Relaxed structures: R-3m Cs2O(0001) on F-43m BeSe(111)A

3 cells of Cs2O(0001) on 4 of BeSe(111)A, with [1-100] along [10-1]; the film is strained by +1.3% and +1.3% in the plane and −1.7% along its normal. The learned potential PET-MAD placed the film on the substrate, for up to three pairs of terminations. DFT then relaxed up to 6 Å on each side of the interface, with the rest of the substrate held and the rest of the film rigid, and the same atoms of each slab alone.

The interface (32 Be, 18 Cs, 9 O and 32 Se atoms), relaxed in r2SCAN+rVV10:
91
Lattice="7.291 0 0 3.6455 6.3142 0 0 0 53.76" pbc="T T F"
Be 1.827 3.153 6.89
Se 5.47 1.049 6.954
Se 1.827 1.054 6.988
Se 3.643 4.205 6.989
Se 7.3 4.203 6.988
Be 3.772 2.031 7.858
Be 7.172 2.031 7.855
Be 5.473 5.257 7.929
Be 9.114 5.4 7.858
Se 3.65 2.103 10.087
Se 7.291 2.102 10.084
Se 5.47 5.261 10.104
Se 9.116 5.264 10.088
Be 3.667 0.012 10.829
Be 7.273 0.012 10.829
Be 5.471 3.134 10.829
Be 1.823 3.156 10.822
Se 0 0 13.053
Se 3.646 0 13.053
Se 1.823 3.157 13.053
Se 5.468 3.157 13.053
Be 1.823 1.052 13.797
Be 5.468 1.052 13.797
Be 3.646 4.209 13.797
Be 7.291 4.209 13.797
Se 1.823 1.052 16.029
Se 5.468 1.052 16.029
Se 3.646 4.209 16.029
Se 7.291 4.209 16.029
Be 3.646 2.105 16.773
Be 7.291 2.105 16.773
Be 5.468 5.262 16.773
Be 9.114 5.262 16.773
Se 3.646 2.105 19.006
Se 7.291 2.105 19.006
Se 5.468 5.262 19.006
Se 9.114 5.262 19.006
Be 0 0 19.75
Be 3.646 0 19.75
Be 1.823 3.157 19.75
Be 5.468 3.157 19.75
Se 0 0 21.982
Se 3.646 0 21.982
Se 1.823 3.157 21.982
Se 5.468 3.157 21.982
Be 1.823 1.052 22.727
Be 5.468 1.052 22.727
Be 3.646 4.209 22.727
Be 7.291 4.209 22.727
Se 1.815 1.05 24.957
Se 5.477 1.051 24.957
Se 3.646 4.221 24.956
Se 7.292 4.213 24.963
Be 3.646 2.107 25.631
Be 7.292 2.107 25.741
Be 5.467 5.263 25.741
Be 9.116 5.267 25.739
Se 3.646 2.109 27.918
Se 7.291 2.006 28.001
Se 5.381 5.319 28.001
Se 9.206 5.318 27.999
Be 5.569 3.221 28.081
Be 9.013 3.219 28.076
Be 7.294 6.202 28.076
Cs 0.029 0.03 31.477
Cs 7.323 4.245 31.521
Cs 3.683 2.136 31.598
O 1.25 2.157 33.048
O 4.912 4.229 33.04
O 4.873 0.025 33.059
Cs 2.438 0.022 34.507
Cs 6.132 2.126 34.508
Cs 2.464 4.261 34.506
Cs 4.893 0.033 37.864
Cs 1.248 2.138 37.864
Cs 4.893 4.242 37.864
O 2.464 0.033 39.355
O 6.11 2.137 39.355
O 2.464 4.242 39.355
Cs 0.033 0.033 40.847
Cs 3.679 2.138 40.847
Cs 7.324 4.242 40.847
Cs 2.474 0.037 44.082
Cs 6.119 2.142 44.082
Cs 2.474 4.246 44.082
O 0.047 0.048 45.527
O 3.693 2.153 45.527
O 7.338 4.258 45.527
Cs 4.908 0.037 47.058
Cs 1.263 2.142 47.058
Cs 4.908 4.247 47.058

The strained slab of R-3m Cs2O(0001) alone (18 Cs and 9 O atoms), relaxed in r2SCAN+rVV10:
27
Lattice="7.291 0 0 3.6455 6.3142 0 0 0 28.8" pbc="T T F"
Cs 0.037 0.026 6.68
Cs 3.689 2.132 6.678
Cs 7.33 4.241 6.679
O 4.901 0.029 8.175
O 1.256 2.133 8.159
O 4.901 4.238 8.171
Cs 2.469 0.03 9.647
Cs 6.12 2.133 9.647
Cs 2.47 4.232 9.647
Cs 4.905 0.025 12.907
Cs 1.26 2.129 12.907
Cs 4.905 4.234 12.907
O 2.476 0.025 14.397
O 6.121 2.129 14.397
O 2.476 4.234 14.397
Cs 0.045 0.025 15.89
Cs 3.69 2.13 15.89
Cs 7.336 4.234 15.89
Cs 2.485 0.029 19.125
Cs 6.131 2.133 19.125
Cs 2.485 4.238 19.125
O 0.059 0.04 20.569
O 3.704 2.145 20.569
O 7.35 4.25 20.569
Cs 4.92 0.029 22.101
Cs 1.274 2.134 22.101
Cs 4.92 4.239 22.101

The interface (32 Be, 18 Cs, 9 O and 32 Se atoms), relaxed in r2SCAN+rVV10:
91
Lattice="7.291 0 0 3.6455 6.3142 0 0 0 56" pbc="T T F"
Se 1.846 1.063 6.998
Se 5.451 1.058 6.993
Se 3.643 4.186 6.992
Be 7.292 1.642 7.92
Be 3.651 2.104 7.86
Be 5.066 5.489 7.92
Be 9.51 5.487 7.918
Se 3.647 2.105 10.094
Se 7.293 2.123 10.069
Se 5.487 5.253 10.07
Se 9.098 5.252 10.066
Be 0 0 10.822
Be 3.647 0.022 10.817
Be 1.843 3.148 10.817
Be 5.451 3.147 10.817
Se 0 0 13.044
Se 3.646 0 13.044
Se 1.823 3.157 13.044
Se 5.468 3.157 13.044
Be 1.823 1.052 13.788
Be 5.468 1.052 13.788
Be 3.646 4.209 13.788
Be 7.291 4.209 13.788
Se 1.823 1.052 16.021
Se 5.468 1.052 16.021
Se 3.646 4.209 16.021
Se 7.291 4.209 16.021
Be 3.646 2.105 16.765
Be 7.291 2.105 16.765
Be 5.468 5.262 16.765
Be 9.114 5.262 16.765
Se 3.646 2.105 18.997
Se 7.291 2.105 18.997
Se 5.468 5.262 18.997
Se 9.114 5.262 18.997
Be 0 0 19.741
Be 3.646 0 19.741
Be 1.823 3.157 19.741
Be 5.468 3.157 19.741
Se 0 0 21.974
Se 3.646 0 21.974
Se 1.823 3.157 21.974
Se 5.468 3.157 21.974
Be 1.823 1.052 22.718
Be 5.468 1.052 22.718
Be 3.646 4.209 22.718
Be 7.291 4.209 22.718
Se 1.823 1.052 24.958
Se 5.468 1.051 24.962
Se 3.644 4.209 24.962
Se 7.297 4.212 24.952
Be 3.644 2.103 25.674
Be 7.292 2.114 25.674
Be 5.477 5.257 25.673
Be 9.111 5.259 25.7
Se 7.292 2.058 27.936
Se 5.43 5.284 27.933
Se 3.645 2.103 28.022
Se 9.169 5.292 27.984
Be 5.513 3.182 28.202
Be 9.071 3.184 28.207
Be 7.294 6.261 28.207
Be 0.043 0.021 29.063
Se 0.187 0.095 31.043
Cs 2.627 0.108 33.755
Cs 6.248 2.217 33.751
Cs 2.612 4.291 33.751
O 0.189 0.104 35.379
O 3.835 2.208 35.382
O 7.479 4.314 35.36
Cs 5.053 0.098 36.749
Cs 1.399 2.212 36.75
Cs 5.055 4.317 36.75
Cs 0.193 0.106 40.017
Cs 3.838 2.21 40.017
Cs 7.484 4.315 40.017
O 5.054 0.105 41.508
O 1.409 2.21 41.508
O 5.054 4.315 41.508
Cs 2.623 0.106 43
Cs 6.269 2.21 43
Cs 2.623 4.315 43
Cs 5.064 0.11 46.235
Cs 1.418 2.214 46.235
Cs 5.064 4.319 46.235
O 2.637 0.121 47.68
O 6.283 2.226 47.68
O 2.637 4.331 47.68
Cs 0.207 0.11 49.211
Cs 3.853 2.215 49.211
Cs 7.498 4.32 49.211
